Relaxed structures: Fm-3m Pt(100) on Pnma CaTiO3(010)

4 cells of Pt(100) on 1 of CaTiO3(010), with [01-1] along [001]; the film is strained by −2.2% and −3.6% in the plane and +4.2% along its normal. The learned potential PET-MAD placed the film on the substrate, for up to three pairs of terminations. DFT then relaxed up to 6 Å on each side of the interface, with the rest of the substrate held and the rest of the film rigid, and the same atoms of each slab alone.

The interface (Ca10O30Pt24Ti10), relaxed in r2SCAN+rVV10:
74
Lattice="5.3625 0 0 0 5.4441 0 0 0 43.2" pbc="T T F"
O 3.027 2.587 6.829
O 5.021 5.307 6.829
Ca 2.774 0.259 7.038
Ca 5.277 2.984 7.039
O 1.096 1.595 8.445
O 1.587 4.319 8.445
Ti 0.003 0.055 8.68
Ti 2.682 2.776 8.68
O 3.775 1.091 8.993
O 4.27 3.814 8.992
O 0.396 0.098 10.64
O 2.286 2.821 10.64
Ca 5.337 2.506 10.665
Ca 2.708 5.226 10.666
O 3.803 1.143 12.223
O 4.24 3.865 12.223
Ti 0 0 12.527
Ti 2.681 2.722 12.527
O 1.122 1.579 12.831
O 1.559 4.302 12.831
Ca 2.637 0.225 14.432
O 3.089 2.623 14.432
Ca 0.044 2.947 14.432
O 4.954 5.345 14.432
O 1.122 1.579 16.033
O 1.559 4.302 16.033
Ti 0 0 16.337
Ti 2.681 2.722 16.337
O 3.803 1.143 16.641
O 4.24 3.865 16.641
O 0.408 0.099 18.242
Ca 5.319 2.497 18.242
O 2.273 2.821 18.242
Ca 2.725 5.219 18.242
O 3.803 1.154 19.839
O 4.242 3.876 19.839
Ti 2.668 2.689 20.137
Ti 0.01 5.41 20.137
O 1.123 1.591 20.434
O 1.56 4.313 20.434
O 3.087 2.646 22.042
O 4.956 5.368 22.042
Ca 2.659 0.184 22.054
Ca 0.021 2.906 22.054
O 1.222 1.472 23.513
O 1.458 4.194 23.513
Ti 0.051 0.04 23.913
Ti 2.63 2.762 23.913
O 3.874 1.216 24.1
O 4.169 3.938 24.101
Pt 3.992 1.143 26.146
Pt 4.045 3.865 26.146
Pt 1.314 1.312 26.246
Pt 1.361 4.034 26.245
Pt 0.004 2.674 28.283
Pt 2.704 2.674 28.26
Pt 2.673 5.396 28.283
Pt 5.335 5.396 28.26
Pt 1.34 1.344 30.319
Pt 4.02 1.328 30.311
Pt 4.02 4.05 30.311
Pt 1.338 4.066 30.32
Pt 2.679 2.705 32.365
Pt 5.36 2.705 32.365
Pt 2.679 5.427 32.365
Pt 5.36 5.427 32.365
Pt 1.337 1.343 34.409
Pt 4.018 1.343 34.409
Pt 1.337 4.065 34.409
Pt 4.018 4.065 34.409
Pt 2.678 2.706 36.406
Pt 5.359 2.706 36.406
Pt 2.678 5.428 36.406
Pt 5.359 5.428 36.406

The strained slab of Fm-3m Pt(100) alone (Pt24), relaxed in r2SCAN+rVV10:
24
Lattice="5.3625 0 0 0 5.4441 0 0 0 24" pbc="T T F"
Pt 1.332 1.438 6.93
Pt 4.013 1.438 6.93
Pt 1.332 4.16 6.93
Pt 4.013 4.16 6.93
Pt 2.673 0.076 8.93
Pt 5.354 0.076 8.93
Pt 2.673 2.798 8.93
Pt 5.354 2.798 8.93
Pt 1.332 1.436 10.963
Pt 4.013 1.436 10.963
Pt 1.332 4.158 10.963
Pt 4.013 4.158 10.963
Pt 2.673 0.074 13.017
Pt 5.354 0.074 13.017
Pt 2.673 2.796 13.017
Pt 5.354 2.796 13.017
Pt 1.331 1.434 15.062
Pt 4.012 1.434 15.062
Pt 1.331 4.156 15.062
Pt 4.012 4.156 15.062
Pt 2.672 0.075 17.058
Pt 5.353 0.075 17.058
Pt 2.672 2.798 17.058
Pt 5.353 2.798 17.058

The interface (Ca10O30Pt24Ti10), relaxed in r2SCAN+rVV10:
74
Lattice="5.3625 0 0 0 5.4441 0 0 0 43.2" pbc="T T F"
O 3.849 1.16 6.625
O 4.197 3.883 6.622
Ti 5.262 0.09 6.98
Ti 2.783 2.813 6.98
O 1.206 1.425 7.146
O 1.479 4.148 7.148
Ca 2.592 0.178 8.649
Ca 0.092 2.899 8.65
O 3.115 2.633 8.786
O 4.931 5.353 8.786
O 1.131 1.59 10.362
O 1.552 4.312 10.363
Ti 2.668 2.653 10.701
Ti 0.013 5.375 10.703
O 3.813 1.172 11.005
O 4.233 3.894 11.005
O 0.408 0.099 12.572
Ca 5.319 2.497 12.572
O 2.273 2.821 12.572
Ca 2.725 5.219 12.572
O 3.803 1.143 14.173
O 4.24 3.865 14.173
Ti 0 0 14.477
Ti 2.681 2.722 14.477
O 1.122 1.579 14.781
O 1.559 4.302 14.781
Ca 2.637 0.225 16.382
O 3.089 2.623 16.382
Ca 0.044 2.947 16.382
O 4.954 5.345 16.382
O 1.122 1.579 17.983
O 1.559 4.302 17.983
Ti 0 0 18.287
Ti 2.681 2.722 18.287
O 3.803 1.143 18.591
O 4.24 3.865 18.591
O 0.397 0.099 20.183
Ca 5.327 2.502 20.167
O 2.284 2.822 20.183
Ca 2.718 5.223 20.167
O 3.799 1.13 21.817
O 4.245 3.852 21.817
Ti 0.007 0.028 22.109
Ti 2.674 2.75 22.11
O 1.118 1.579 22.34
O 1.563 4.301 22.34
Ca 2.714 0.219 23.809
Ca 5.33 2.941 23.809
O 2.995 2.625 24.004
O 5.049 5.346 24.004
Pt 2.632 2.67 26.097
Pt 0.057 5.396 26.095
Pt 5.321 2.636 26.55
Pt 2.73 5.356 26.55
Pt 1.332 1.242 28.382
Pt 4.016 1.262 28.43
Pt 1.355 3.964 28.384
Pt 4.034 3.984 28.431
Pt 0.002 2.607 30.423
Pt 2.686 5.329 30.423
Pt 2.675 2.608 30.476
Pt 0.013 5.33 30.475
Pt 1.344 1.247 32.51
Pt 4.025 1.247 32.51
Pt 1.344 3.969 32.51
Pt 4.025 3.969 32.51
Pt 0.002 2.608 34.554
Pt 2.683 2.608 34.554
Pt 0.002 5.33 34.554
Pt 2.683 5.33 34.554
Pt 1.343 1.249 36.55
Pt 4.024 1.249 36.55
Pt 1.343 3.971 36.55
Pt 4.024 3.971 36.55
